Relaxed structures from a DFT study of a vacancy of S in free-standing monolayer 1T-HfS2

They can include metastable forms and reference structures, such as a clean host or a free molecule. Learned potentials proposed many of the starting structures, and made any amorphous part.

A slab (Hf36S71, charge +2), relaxed in r2SCAN+rVV10:
107
Lattice="21.7999 0 0 -10.8999 18.8793 0 0 0 19" pbc="T T F"
S 3.818 4.3 7.915
S 17.986 4.3 7.916
S 10.902 16.572 7.918
S 1.768 1.077 8.016
S 20.037 1.077 8.017
S 0.002 4.135 8.016
S 5.48 1.068 8.063
S 9.096 1.068 8.123
S 12.709 1.069 8.124
S 16.324 1.068 8.063
S 7.31 4.222 8.135
S 14.495 4.222 8.136
S -1.846 7.356 8.063
S 1.85 7.356 8.062
S 5.496 7.363 8.135
S 16.309 7.363 8.136
S -3.654 10.486 8.124
S 0.002 10.495 8.089
S 3.659 10.487 8.123
S -5.46 13.615 8.124
S -1.817 13.632 8.11
S 1.822 13.632 8.11
S 5.465 13.615 8.123
S 9.089 13.586 8.136
S 12.716 13.586 8.136
S -7.268 16.746 8.063
S 7.273 16.746 8.063
S -3.625 16.777 8.088
S 0.002 16.784 8.11
S 3.63 16.777 8.089
S 10.902 4.219 8.165
S 12.704 7.35 8.195
S 9.101 7.35 8.194
S 7.29 10.476 8.164
S 10.903 10.47 8.194
S 14.515 10.475 8.165
Hf 2.083 3.298 9.146
Hf 19.721 3.298 9.147
Hf 10.903 18.574 9.15
Hf 0.002 6.301 9.431
Hf -7.256 18.873 9.431
Hf 7.261 18.873 9.431
Hf 5.552 3.139 9.545
Hf 16.252 3.14 9.546
Hf -3.676 6.381 9.547
Hf 3.681 6.381 9.545
Hf -1.806 9.456 9.516
Hf 1.81 9.456 9.515
Hf 0.002 12.592 9.545
Hf -9.027 15.648 9.547
Hf 9.032 15.648 9.547
Hf -5.429 15.731 9.515
Hf -1.808 15.728 9.545
Hf 1.813 15.728 9.545
Hf 5.433 15.73 9.515
Hf -3.62 18.862 9.515
Hf 3.625 18.862 9.516
Hf 9.113 3.146 9.588
Hf 12.691 3.146 9.589
Hf 7.291 6.305 9.62
Hf 10.902 6.3 9.645
Hf 14.513 6.305 9.621
Hf 9.092 9.434 9.644
Hf 12.712 9.435 9.645
Hf -5.462 9.462 9.589
Hf 5.466 9.462 9.587
Hf -7.251 12.561 9.588
Hf -3.623 12.59 9.552
Hf 3.627 12.59 9.551
Hf 7.256 12.561 9.588
Hf 10.902 12.559 9.62
Hf 0.002 18.868 9.551
S 3.537 2.15 10.81
S 18.267 2.15 10.81
S -1.811 5.131 10.81
S 1.816 5.131 10.81
S -9.175 17.888 10.812
S 9.18 17.888 10.812
S 0.003 8.332 10.926
S -5.497 17.858 10.926
S 5.502 17.858 10.927
S 7.253 2.077 10.995
S 10.902 2.078 11.021
S 14.551 2.077 10.996
S 5.425 5.228 10.979
S 16.38 5.227 10.98
S -3.606 8.386 10.996
S 3.611 8.386 10.995
S -5.432 11.546 11.022
S -1.807 11.523 10.977
S 1.812 11.523 10.977
S 5.436 11.546 11.021
S -7.255 14.707 10.996
S -3.639 14.697 10.977
S 0.002 14.683 10.983
S 3.644 14.696 10.977
S 7.26 14.706 10.996
S 10.902 14.714 10.98
S -1.83 17.83 10.976
S 1.835 17.83 10.977
S 9.079 5.226 11.053
S 12.726 5.226 11.054
S 7.25 8.393 11.053
S 10.902 8.39 11.085
S 14.554 8.393 11.054
S 9.074 11.551 11.053
S 12.73 11.551 11.053

A slab (Hf36S71), relaxed in r2SCAN+rVV10:
107
Lattice="21.7999 0 0 -10.8999 18.8793 0 0 0 19" pbc="T T F"
S 3.803 4.295 7.911
S 17.994 4.293 7.912
S 10.897 16.58 7.916
S 1.764 1.076 8.04
S 20.034 1.077 8.043
S -0.002 4.134 8.04
S 5.475 1.059 8.075
S 9.092 1.061 8.134
S 12.704 1.061 8.133
S 16.321 1.058 8.074
S 7.307 4.221 8.132
S 10.897 4.212 8.141
S 14.489 4.219 8.129
S -1.842 7.36 8.069
S 1.839 7.36 8.071
S 5.493 7.366 8.133
S 16.304 7.365 8.128
S -3.653 10.491 8.13
S -0.001 10.495 8.097
S 3.65 10.491 8.136
S 7.28 10.48 8.149
S 14.515 10.479 8.141
S -5.46 13.618 8.134
S -1.82 13.633 8.129
S 1.818 13.633 8.131
S 5.456 13.617 8.139
S 9.082 13.583 8.138
S 12.712 13.584 8.135
S 7.261 16.749 8.077
S -7.266 16.751 8.076
S -3.63 16.777 8.1
S -0.001 16.782 8.13
S 3.627 16.776 8.102
S 12.7 7.35 8.176
S 9.094 7.35 8.179
S 10.896 10.473 8.181
Hf 2.083 3.3 9.175
Hf 19.714 3.3 9.179
Hf 10.898 18.568 9.178
Hf 5.547 3.144 9.547
Hf 16.248 3.144 9.546
Hf -0.002 6.302 9.456
Hf -3.684 6.38 9.543
Hf 3.68 6.38 9.546
Hf -1.816 9.45 9.528
Hf 1.812 9.45 9.532
Hf -5.441 15.728 9.534
Hf 5.436 15.728 9.538
Hf -7.263 18.875 9.463
Hf -3.627 18.871 9.534
Hf 3.623 18.871 9.533
Hf 7.257 18.874 9.462
Hf 9.108 3.152 9.589
Hf 12.687 3.152 9.587
Hf 7.287 6.305 9.608
Hf 10.898 6.303 9.628
Hf 14.509 6.305 9.603
Hf 9.089 9.433 9.633
Hf 12.706 9.433 9.628
Hf 5.466 9.459 9.593
Hf 16.329 9.459 9.586
Hf -3.631 12.587 9.567
Hf -0.002 12.589 9.564
Hf 3.627 12.587 9.573
Hf 7.256 12.558 9.597
Hf 10.898 12.558 9.612
Hf 14.54 12.558 9.59
Hf -9.034 15.645 9.55
Hf 9.029 15.645 9.552
Hf -1.815 15.73 9.565
Hf 1.811 15.729 9.567
Hf -0.002 18.873 9.569
S 3.543 2.148 10.831
S 18.251 2.148 10.831
S -1.818 5.145 10.828
S 1.814 5.143 10.826
S -9.173 17.881 10.833
S 9.168 17.881 10.832
S -0.004 8.334 10.945
S -5.5 17.857 10.95
S 7.248 2.086 11.021
S 10.898 2.082 11.026
S 14.547 2.086 11.02
S 5.432 5.235 10.983
S 9.077 5.232 11.049
S 12.72 5.232 11.047
S 16.362 5.236 10.979
S -3.617 8.382 11.017
S 3.611 8.38 11.021
S 14.545 8.39 11.046
S -5.438 11.543 11.026
S -1.814 11.52 10.994
S 1.808 11.521 10.997
S 5.433 11.543 11.032
S -7.266 14.701 11.023
S -3.645 14.694 10.996
S -0.003 14.682 11.012
S 3.64 14.695 11
S 7.262 14.704 11.026
S 10.898 14.7 10.988
S -1.834 17.832 10.996
S 1.83 17.833 10.997
S 5.495 17.859 10.951
S 7.252 8.39 11.052
S 10.899 8.389 11.089
S 9.074 11.545 11.055
S 12.724 11.545 11.05

A slab (Hf36S71, net moment 2 μB), relaxed in r2SCAN+rVV10:
107
Lattice="21.7999 0 0 -10.8999 18.8793 0 0 0 19" pbc="T T F"
S 1.827 1.043 7.947
S 19.975 1.044 7.948
S 0 4.204 7.949
S 3.725 4.247 7.964
S 18.078 4.247 7.967
S 10.901 16.676 7.964
S 5.479 1.061 8.059
S 9.093 1.06 8.121
S 12.708 1.061 8.12
S 16.323 1.062 8.059
S 7.287 4.209 8.121
S 10.901 4.208 8.139
S 14.515 4.209 8.121
S -1.841 7.359 8.059
S 1.843 7.359 8.058
S 5.473 7.351 8.12
S 16.329 7.351 8.122
S -3.648 10.49 8.12
S 0.001 10.496 8.088
S 3.65 10.49 8.118
S 7.28 10.482 8.138
S 14.523 10.482 8.14
S -5.455 13.621 8.121
S -1.819 13.633 8.118
S 1.82 13.633 8.117
S 5.457 13.621 8.119
S 9.088 13.611 8.121
S 12.715 13.611 8.122
S -7.262 16.75 8.06
S -3.625 16.777 8.091
S 0.001 16.784 8.118
S 3.627 16.777 8.089
S 7.265 16.75 8.059
S 9.092 7.346 8.162
S 12.71 7.346 8.162
S 10.901 10.48 8.162
Hf 1.938 3.216 9.218
Hf 19.865 3.215 9.222
Hf 10.902 18.74 9.218
Hf 0.002 6.296 9.436
Hf -7.263 18.877 9.437
Hf 7.266 18.877 9.436
Hf 5.489 3.138 9.53
Hf 16.312 3.138 9.532
Hf -3.644 6.331 9.532
Hf 3.647 6.331 9.53
Hf -1.81 9.445 9.524
Hf 1.812 9.445 9.523
Hf -9.056 15.703 9.532
Hf -5.441 15.734 9.526
Hf 5.443 15.735 9.524
Hf 9.057 15.703 9.531
Hf -3.63 18.871 9.526
Hf 3.633 18.871 9.524
Hf 9.094 3.148 9.573
Hf 12.707 3.148 9.573
Hf 7.273 6.296 9.584
Hf 10.901 6.297 9.606
Hf 14.529 6.296 9.585
Hf -5.455 9.447 9.573
Hf 5.457 9.448 9.571
Hf 9.087 9.437 9.607
Hf 12.714 9.438 9.607
Hf -7.262 12.577 9.574
Hf -3.629 12.588 9.559
Hf 0.001 12.589 9.551
Hf 3.631 12.588 9.557
Hf 7.264 12.577 9.571
Hf 10.901 12.579 9.585
Hf -1.813 15.731 9.553
Hf 1.815 15.731 9.552
Hf 0.001 18.876 9.559
S 3.526 2.123 10.838
S 18.275 2.122 10.84
S -1.783 5.139 10.839
S 1.786 5.138 10.837
S -9.159 17.912 10.839
S 9.16 17.912 10.838
S 0.001 8.339 10.933
S -5.494 17.856 10.935
S 5.495 17.856 10.933
S 7.239 2.088 10.991
S 10.901 2.09 11.009
S 14.562 2.087 10.991
S 5.422 5.228 10.971
S 9.074 5.234 11.025
S 12.727 5.234 11.026
S 16.38 5.228 10.972
S -3.609 8.372 10.991
S 3.612 8.371 10.99
S 7.254 8.387 11.025
S 14.548 8.387 11.026
S -5.442 11.541 11.009
S -1.812 11.523 10.983
S 1.814 11.523 10.982
S 5.444 11.541 11.007
S 9.08 11.551 11.025
S 12.721 11.55 11.026
S -7.271 14.713 10.992
S -3.642 14.693 10.985
S 0.002 14.683 10.998
S 3.645 14.693 10.983
S 7.273 14.713 10.991
S 10.901 14.717 10.972
S -1.829 17.834 10.984
S 1.831 17.834 10.983
S 10.901 8.39 11.053

A slab (Hf36S71), relaxed in r2SCAN+rVV10:
107
Lattice="21.7999 0 0 -10.8999 18.8793 0 0 0 19" pbc="T T F"
S 1.871 1.017 7.958
S 19.925 1.017 7.961
S 3.653 4.208 8.047
S 18.145 4.208 8.05
S -0.002 4.261 7.959
S 10.898 16.759 8.049
S 5.476 1.056 8.099
S 16.323 1.055 8.104
S 7.273 4.2 8.141
S 14.526 4.2 8.144
S 5.456 7.347 8.141
S 16.342 7.346 8.143
S -1.836 7.363 8.101
S 1.834 7.363 8.101
S -0.001 10.498 8.145
S 9.082 13.629 8.143
S 12.715 13.628 8.142
S -7.26 16.756 8.1
S -3.627 16.778 8.143
S 3.626 16.779 8.147
S 7.257 16.757 8.104
S 9.089 1.054 8.155
S 12.71 1.054 8.158
S 10.9 4.199 8.164
S 9.086 7.345 8.165
S 12.713 7.344 8.166
S -3.641 10.493 8.156
S 3.639 10.494 8.157
S 7.268 10.489 8.164
S 10.899 10.486 8.166
S 14.53 10.488 8.163
S -5.451 13.628 8.155
S -1.818 13.635 8.162
S 1.817 13.636 8.164
S 5.449 13.629 8.158
S 0 16.783 8.163
Hf -0.001 0.03 9.328
Hf -1.794 3.134 9.328
Hf 1.791 3.134 9.326
Hf 3.627 0.004 9.485
Hf 18.171 0.005 9.491
Hf 5.435 3.142 9.543
Hf 16.361 3.143 9.548
Hf -3.623 6.286 9.546
Hf 0 6.288 9.488
Hf 3.622 6.285 9.544
Hf -9.087 15.748 9.546
Hf 9.084 15.748 9.547
Hf 7.259 0 9.573
Hf 10.899 0.002 9.599
Hf 14.539 0 9.577
Hf 9.077 3.148 9.595
Hf 12.72 3.148 9.597
Hf 7.259 6.29 9.586
Hf 10.9 6.293 9.605
Hf 14.54 6.29 9.588
Hf -5.449 9.437 9.596
Hf -1.813 9.436 9.575
Hf 1.812 9.436 9.575
Hf 5.448 9.437 9.595
Hf 9.081 9.441 9.605
Hf 12.717 9.441 9.605
Hf -7.27 12.591 9.595
Hf -3.635 12.587 9.598
Hf -0.001 12.586 9.597
Hf 3.634 12.587 9.6
Hf 7.269 12.591 9.597
Hf 10.899 12.596 9.587
Hf -5.454 15.74 9.573
Hf -1.819 15.734 9.597
Hf 1.817 15.734 9.599
Hf 5.451 15.74 9.578
S 3.518 2.113 10.897
S 18.281 2.114 10.901
S -1.773 5.139 10.9
S 1.771 5.138 10.898
S -9.153 17.924 10.898
S 9.154 17.924 10.901
S 7.229 2.1 11.006
S 10.898 2.103 11.033
S 14.568 2.1 11.009
S 5.419 5.227 10.993
S 9.071 5.243 11.032
S 12.726 5.243 11.034
S 16.379 5.228 10.995
S -0.001 8.348 10.983
S -3.617 8.36 11.008
S 3.616 8.359 11.007
S 7.259 8.383 11.032
S 10.899 8.392 11.042
S 14.54 8.384 11.033
S -5.454 11.537 11.032
S -1.818 11.526 11.026
S 1.815 11.525 11.027
S 5.452 11.536 11.033
S 9.086 11.548 11.033
S 12.713 11.549 11.033
S -7.286 14.715 11.006
S -3.646 14.692 11.025
S -0.002 14.685 11.034
S 3.643 14.691 11.028
S 7.285 14.715 11.009
S 10.9 14.72 10.995
S -1.83 17.838 11.025
S 1.826 17.838 11.028
S -5.489 17.853 10.981
S 5.487 17.853 10.986

A slab (Hf36S71, charge +1, net moment 1 μB), relaxed in r2SCAN+rVV10:
107
Lattice="21.7999 0 0 -10.8999 18.8793 0 0 0 19" pbc="T T F"
S 3.809 4.295 7.926
S 17.994 4.296 7.926
S 10.902 16.579 7.925
S 1.767 1.079 8.048
S 20.039 1.079 8.047
S 0.003 4.134 8.048
S 5.478 1.062 8.08
S 9.095 1.062 8.134
S 12.709 1.062 8.133
S 16.326 1.062 8.078
S 7.308 4.218 8.135
S 10.902 4.212 8.149
S 14.497 4.218 8.135
S -1.839 7.357 8.08
S 1.843 7.357 8.08
S 5.492 7.363 8.134
S 16.313 7.364 8.135
S -3.648 10.49 8.135
S 0.002 10.495 8.105
S 3.652 10.489 8.133
S 7.284 10.479 8.149
S -5.454 13.619 8.135
S -1.816 13.634 8.131
S 1.819 13.634 8.129
S 5.459 13.619 8.132
S 9.087 13.589 8.133
S 12.719 13.589 8.135
S -7.262 16.751 8.08
S -3.625 16.777 8.105
S 0.002 16.782 8.129
S 3.629 16.777 8.103
S 7.268 16.752 8.078
S 9.098 7.348 8.177
S 12.707 7.348 8.178
S 10.903 10.473 8.177
S 14.522 10.479 8.15
Hf 2.086 3.3 9.182
Hf 19.718 3.3 9.179
Hf 10.903 18.57 9.179
Hf 0.003 6.302 9.462
Hf -1.809 9.454 9.535
Hf 1.814 9.453 9.534
Hf -5.432 15.729 9.535
Hf 5.437 15.729 9.532
Hf -7.256 18.874 9.462
Hf -3.62 18.867 9.534
Hf 3.625 18.866 9.532
Hf 7.262 18.873 9.46
Hf 5.553 3.142 9.554
Hf 9.113 3.15 9.588
Hf 12.691 3.15 9.588
Hf 16.251 3.142 9.554
Hf 7.292 6.306 9.61
Hf 10.902 6.302 9.626
Hf 14.513 6.305 9.61
Hf -3.679 6.382 9.555
Hf 3.684 6.381 9.555
Hf 9.093 9.434 9.626
Hf 12.711 9.434 9.627
Hf 5.469 9.461 9.588
Hf 16.335 9.461 9.59
Hf -7.253 12.56 9.589
Hf -3.625 12.589 9.569
Hf 0.002 12.591 9.566
Hf 3.629 12.589 9.566
Hf 7.258 12.559 9.587
Hf 10.902 12.558 9.61
Hf -9.026 15.645 9.553
Hf 9.033 15.645 9.553
Hf -1.809 15.729 9.566
Hf 1.814 15.729 9.565
Hf 0.003 18.872 9.567
S 3.548 2.149 10.836
S 18.258 2.149 10.834
S -1.816 5.14 10.835
S 1.82 5.141 10.836
S -9.171 17.88 10.834
S 9.175 17.88 10.834
S 0.003 8.337 10.95
S -5.494 17.857 10.949
S 5.499 17.856 10.947
S 7.257 2.084 11.015
S 10.902 2.083 11.026
S 14.548 2.083 11.013
S 5.436 5.234 10.986
S 9.082 5.232 11.046
S 12.723 5.232 11.046
S 16.369 5.233 10.985
S -3.613 8.386 11.015
S 3.618 8.386 11.014
S 7.257 8.393 11.046
S 14.547 8.393 11.047
S -5.436 11.544 11.028
S -1.809 11.523 10.997
S 1.814 11.523 10.996
S 5.44 11.544 11.025
S 9.077 11.546 11.045
S 12.727 11.546 11.046
S -7.259 14.701 11.015
S -3.64 14.695 10.997
S 0.003 14.684 11.009
S 3.645 14.695 10.994
S 7.263 14.7 11.012
S 10.902 14.703 10.985
S -1.828 17.833 10.996
S 1.834 17.832 10.995
S 10.902 8.39 11.075

A slab (Hf36S71, charge +2), relaxed in HSE06:
107
Lattice="21.8967 0 0 -10.9484 18.9631 0 0 0 19" pbc="T T F"
S 3.842 4.325 7.915
S 18.054 4.325 7.915
S 10.948 16.634 7.917
S 1.77 1.084 8.025
S 20.126 1.084 8.025
S -0.001 4.151 8.023
S 5.503 1.073 8.07
S 9.133 1.073 8.133
S 12.761 1.073 8.132
S 16.393 1.073 8.069
S 7.342 4.242 8.142
S 14.554 4.242 8.141
S -1.857 7.389 8.07
S 1.856 7.39 8.07
S 5.519 7.398 8.142
S 16.376 7.398 8.141
S -3.673 10.534 8.134
S -0.001 10.543 8.1
S 3.671 10.534 8.134
S 9.126 13.644 8.142
S 12.769 13.645 8.142
S -5.486 13.676 8.134
S -1.828 13.694 8.124
S 1.826 13.694 8.123
S 5.485 13.676 8.133
S -7.303 16.821 8.071
S 7.301 16.821 8.07
S -3.643 16.852 8.1
S -0.001 16.858 8.123
S 3.641 16.851 8.099
S 10.947 4.238 8.172
S 9.138 7.383 8.201
S 12.757 7.383 8.2
S 7.319 10.522 8.172
S 10.947 10.517 8.201
S 14.576 10.523 8.172
Hf 2.099 3.319 9.139
Hf 19.796 3.319 9.139
Hf 10.948 18.645 9.141
Hf 0 6.33 9.431
Hf -7.291 18.958 9.432
Hf 7.29 18.958 9.432
Hf 5.578 3.156 9.547
Hf 16.317 3.156 9.546
Hf -3.699 6.412 9.546
Hf 3.698 6.413 9.547
Hf -1.817 9.498 9.521
Hf 1.816 9.499 9.522
Hf -9.07 15.714 9.547
Hf 9.067 15.714 9.547
Hf -5.456 15.801 9.521
Hf 5.454 15.801 9.52
Hf -3.639 18.947 9.522
Hf 3.638 18.947 9.52
Hf 9.151 3.161 9.592
Hf 12.743 3.161 9.591
Hf 7.322 6.334 9.625
Hf 10.948 6.329 9.648
Hf 14.573 6.334 9.624
Hf 5.489 9.506 9.593
Hf 9.13 9.477 9.648
Hf 12.765 9.477 9.648
Hf 16.407 9.505 9.592
Hf -7.286 12.617 9.593
Hf -3.642 12.647 9.56
Hf -0.001 12.649 9.556
Hf 3.64 12.647 9.559
Hf 7.285 12.617 9.592
Hf 10.947 12.614 9.624
Hf -1.819 15.798 9.555
Hf 1.817 15.798 9.554
Hf -0.001 18.953 9.558
S 3.55 2.165 10.803
S 18.344 2.164 10.803
S -1.826 5.153 10.803
S 1.824 5.153 10.803
S -9.223 17.966 10.805
S 9.221 17.966 10.804
S -0.001 8.366 10.926
S -5.528 17.94 10.927
S 5.525 17.939 10.926
S 7.283 2.088 10.997
S 10.948 2.089 11.023
S 14.612 2.088 10.995
S 5.447 5.252 10.979
S 16.448 5.251 10.978
S -3.627 8.423 10.996
S 3.625 8.424 10.997
S -5.46 11.597 11.024
S -1.819 11.573 10.981
S 1.817 11.573 10.981
S 5.459 11.597 11.024
S -0.001 14.749 10.99
S -7.291 14.771 10.997
S -3.66 14.762 10.981
S 3.659 14.762 10.981
S 7.289 14.771 10.996
S 10.947 14.779 10.979
S -1.842 17.911 10.981
S 1.841 17.911 10.98
S 12.779 5.25 11.053
S 9.117 5.25 11.054
S 7.28 8.43 11.054
S 10.948 8.427 11.085
S 14.615 8.43 11.054
S 9.111 11.602 11.054
S 12.784 11.602 11.054

A slab (Hf36S71, charge +1, net moment 1 μB), relaxed in HSE06:
107
Lattice="21.8967 0 0 -10.9484 18.9631 0 0 0 19" pbc="T T F"
S 3.84 4.325 7.9
S 18.055 4.322 7.907
S 10.945 16.636 7.916
S 1.766 1.083 8.028
S 20.126 1.083 8.036
S -0.003 4.149 8.024
S 5.504 1.069 8.064
S 9.137 1.073 8.135
S 12.763 1.072 8.141
S 16.393 1.068 8.077
S 7.347 4.245 8.138
S 14.55 4.243 8.144
S -1.856 7.392 8.062
S 1.854 7.394 8.062
S 5.525 7.403 8.139
S 16.371 7.4 8.138
S -3.673 10.536 8.129
S 0.001 10.544 8.095
S 3.673 10.539 8.137
S 12.767 13.64 8.144
S -5.487 13.677 8.132
S -1.827 13.695 8.122
S 1.83 13.696 8.129
S 5.486 13.679 8.146
S -7.301 16.821 8.067
S 7.298 16.822 8.081
S -3.643 16.852 8.096
S 0.002 16.86 8.128
S 3.645 16.853 8.109
S 10.949 4.238 8.165
S 9.139 7.386 8.202
S 12.757 7.384 8.201
S 7.32 10.527 8.17
S 10.947 10.52 8.205
S 14.575 10.524 8.163
S 9.125 13.642 8.152
Hf 2.103 3.322 9.138
Hf 19.792 3.322 9.147
Hf 10.948 18.642 9.154
Hf -0.001 6.331 9.43
Hf -7.291 18.959 9.435
Hf 7.291 18.959 9.449
Hf 5.58 3.16 9.537
Hf 16.316 3.16 9.546
Hf -3.702 6.414 9.539
Hf 3.701 6.414 9.536
Hf -1.821 9.496 9.518
Hf 1.82 9.496 9.521
Hf -9.071 15.712 9.545
Hf -5.46 15.8 9.521
Hf 5.459 15.8 9.538
Hf -3.64 18.953 9.521
Hf 3.639 18.953 9.534
Hf 9.152 3.166 9.594
Hf 12.743 3.166 9.598
Hf 7.323 6.336 9.622
Hf 14.572 6.336 9.624
Hf 5.492 9.505 9.597
Hf 16.403 9.505 9.591
Hf -3.644 12.646 9.557
Hf -0.001 12.648 9.555
Hf 3.643 12.646 9.569
Hf 7.288 12.615 9.606
Hf 10.948 12.614 9.631
Hf 14.607 12.615 9.594
Hf 9.069 15.712 9.555
Hf -1.821 15.8 9.555
Hf 1.819 15.8 9.563
Hf -0.001 18.957 9.565
Hf 10.948 6.332 9.65
Hf 9.132 9.477 9.654
Hf 12.763 9.477 9.65
S 3.554 2.165 10.799
S 18.342 2.166 10.811
S -1.825 5.161 10.802
S 1.825 5.158 10.798
S -9.216 17.964 10.809
S 9.22 17.966 10.816
S -0.002 8.367 10.924
S -5.527 17.94 10.927
S 5.526 17.942 10.942
S 7.279 2.091 11.003
S 10.946 2.089 11.028
S 14.614 2.094 11.012
S 5.448 5.253 10.975
S 16.447 5.257 10.98
S -3.627 8.423 11.001
S 3.624 8.419 11.003
S -5.457 11.598 11.022
S -1.82 11.572 10.979
S 1.814 11.571 10.984
S 5.455 11.596 11.033
S -0.003 14.748 10.996
S -7.292 14.772 11.006
S -3.661 14.762 10.98
S 3.656 14.762 10.993
S 7.293 14.772 11.019
S 10.951 14.777 10.988
S -1.844 17.911 10.983
S 1.839 17.912 10.99
S 9.115 5.251 11.057
S 12.78 5.253 11.059
S 7.28 8.429 11.059
S 10.949 8.428 11.1
S 14.617 8.431 11.056
S 9.114 11.601 11.065
S 12.786 11.602 11.06

A slab (Hf36S71), relaxed in HSE06:
107
Lattice="21.8967 0 0 -10.9484 18.9631 0 0 0 19" pbc="T T F"
S 3.832 4.32 7.915
S 18.063 4.321 7.912
S 10.948 16.644 7.914
S 1.768 1.087 8.058
S 5.502 1.064 8.083
S 9.134 1.065 8.144
S 12.761 1.065 8.144
S 16.394 1.064 8.083
S 20.129 1.087 8.057
S 0 4.149 8.058
S 7.343 4.241 8.14
S 10.947 4.23 8.147
S 14.552 4.24 8.138
S -1.848 7.395 8.082
S 1.848 7.395 8.085
S 5.518 7.401 8.141
S 16.377 7.401 8.137
S -3.665 10.54 8.144
S 0 10.544 8.113
S 3.664 10.54 8.147
S 14.584 10.528 8.147
S 9.123 13.644 8.142
S 12.772 13.644 8.141
S -5.479 13.681 8.145
S -1.826 13.696 8.144
S 1.825 13.695 8.146
S 5.478 13.68 8.147
S -7.294 16.827 8.084
S 7.293 16.827 8.085
S -3.643 16.853 8.112
S -0.001 16.857 8.144
S 3.642 16.852 8.114
S 9.135 7.382 8.184
S 12.76 7.382 8.182
S 7.311 10.528 8.15
S 10.947 10.522 8.184
Hf 2.106 3.324 9.177
Hf 19.789 3.324 9.174
Hf 10.948 18.637 9.174
Hf 16.314 3.162 9.549
Hf 0 6.331 9.465
Hf -3.704 6.415 9.548
Hf -1.824 9.494 9.541
Hf 1.823 9.494 9.543
Hf -5.464 15.798 9.541
Hf 5.462 15.798 9.544
Hf -7.291 18.959 9.465
Hf -3.64 18.957 9.541
Hf 3.639 18.956 9.542
Hf 7.29 18.959 9.465
Hf 5.58 3.161 9.551
Hf 9.152 3.168 9.594
Hf 12.742 3.169 9.594
Hf 7.323 6.336 9.614
Hf 10.948 6.333 9.63
Hf 14.572 6.336 9.611
Hf 3.704 6.414 9.552
Hf 5.495 9.503 9.597
Hf 9.133 9.476 9.632
Hf 12.762 9.476 9.631
Hf 16.401 9.504 9.594
Hf -3.646 12.645 9.578
Hf -0.001 12.647 9.577
Hf 3.645 12.645 9.58
Hf 7.29 12.613 9.598
Hf 10.948 12.614 9.615
Hf 14.605 12.614 9.595
Hf -9.071 15.71 9.552
Hf 9.07 15.71 9.552
Hf -1.822 15.801 9.576
Hf 1.821 15.801 9.577
Hf -0.001 18.959 9.577
S 3.564 2.163 10.829
S 18.331 2.164 10.827
S -1.831 5.167 10.826
S 1.83 5.167 10.83
S -9.215 17.955 10.828
S 9.214 17.956 10.828
S 7.285 2.097 11.025
S 10.948 2.093 11.03
S 14.611 2.098 11.024
S 5.461 5.26 10.986
S 9.12 5.257 11.049
S 12.776 5.258 11.048
S 16.435 5.261 10.982
S -3.635 8.421 11.023
S -0.001 8.371 10.952
S 3.633 8.421 11.027
S 14.608 8.431 11.048
S -5.462 11.596 11.031
S -1.821 11.574 11.003
S 1.819 11.574 11.004
S 5.461 11.596 11.034
S -0.001 14.75 11.021
S -7.297 14.766 11.026
S -3.661 14.761 11.003
S 3.66 14.761 11.005
S 7.297 14.767 11.027
S 10.948 14.764 10.986
S -5.524 17.939 10.952
S -1.841 17.914 11.002
S 1.839 17.914 11.003
S 5.523 17.939 10.953
S 7.288 8.43 11.051
S 10.948 8.428 11.088
S 9.116 11.597 11.052
S 12.78 11.597 11.05

A slab (Hf36S71, net moment 2 μB), relaxed in HSE06:
107
Lattice="21.8967 0 0 -10.9484 18.9631 0 0 0 19" pbc="T T F"
S 1.838 1.047 7.962
S 20.058 1.047 7.961
S 0 4.23 7.963
S 3.729 4.261 7.978
S 18.165 4.262 7.976
S 10.948 16.763 7.976
S 5.499 1.065 8.073
S 9.13 1.063 8.125
S 12.765 1.064 8.125
S 16.396 1.066 8.071
S 7.312 4.226 8.124
S 10.947 4.225 8.135
S 14.582 4.227 8.124
S -1.848 7.391 8.072
S 1.846 7.391 8.072
S 5.491 7.381 8.123
S 16.404 7.382 8.124
S -3.662 10.537 8.126
S -0.001 10.542 8.101
S 3.66 10.537 8.125
S 7.307 10.53 8.135
S 14.588 10.531 8.136
S -5.479 13.685 8.126
S -1.827 13.695 8.126
S 1.825 13.695 8.125
S 5.478 13.685 8.124
S 9.126 13.677 8.123
S 12.77 13.678 8.124
S -7.297 16.83 8.073
S 7.296 16.829 8.071
S -3.644 16.853 8.101
S -0.001 16.859 8.125
S 3.643 16.853 8.1
S 9.128 7.378 8.156
S 12.767 7.378 8.156
S 10.948 10.53 8.156
Hf 1.934 3.225 9.243
Hf 19.96 3.225 9.24
Hf 10.948 18.836 9.239
Hf 18.247 0.001 9.45
Hf 3.648 0.001 9.453
Hf 5.508 3.152 9.535
Hf 16.386 3.153 9.534
Hf 0 6.321 9.452
Hf -3.66 6.356 9.535
Hf 3.659 6.356 9.534
Hf -1.821 9.486 9.533
Hf 1.819 9.486 9.532
Hf -9.1 15.777 9.536
Hf -5.469 15.805 9.533
Hf 5.468 15.806 9.531
Hf 9.098 15.777 9.533
Hf -3.649 18.958 9.533
Hf 3.648 18.958 9.531
Hf 10.948 -0.002 9.559
Hf 9.131 3.163 9.569
Hf 12.763 3.163 9.568
Hf 7.303 6.324 9.58
Hf 10.948 6.325 9.595
Hf 14.593 6.324 9.58
Hf 5.48 9.489 9.568
Hf 9.126 9.48 9.595
Hf 12.769 9.48 9.595
Hf 16.415 9.489 9.569
Hf -3.648 12.644 9.56
Hf -0.001 12.645 9.557
Hf 3.647 12.644 9.559
Hf 7.296 12.634 9.568
Hf 10.948 12.637 9.58
Hf 14.6 12.634 9.569
Hf -1.824 15.802 9.557
Hf 1.822 15.802 9.556
S 18.353 2.133 10.849
S -1.795 5.162 10.85
S -9.201 17.99 10.85
S 9.199 17.989 10.848
S 3.543 2.134 10.851
S 1.794 5.163 10.851
S 0 8.38 10.94
S -5.517 17.935 10.941
S 5.516 17.935 10.938
S 7.272 2.101 10.991
S 10.948 2.102 11.002
S 14.624 2.101 10.99
S 5.446 5.253 10.97
S 9.115 5.26 11.015
S 12.78 5.26 11.015
S 16.449 5.252 10.97
S -3.631 8.409 10.991
S 3.63 8.409 10.99
S 7.287 8.426 11.015
S 10.947 8.429 11.039
S 14.608 8.426 11.015
S -5.47 11.592 11.003
S -1.823 11.576 10.985
S 1.822 11.576 10.984
S 5.469 11.592 11.002
S 9.119 11.601 11.015
S 12.775 11.601 11.015
S 0 14.75 10.998
S -7.307 14.776 10.991
S -3.66 14.758 10.985
S 3.659 14.758 10.983
S 7.306 14.776 10.989
S 10.947 14.781 10.97
S -1.837 17.915 10.984
S 1.837 17.914 10.984
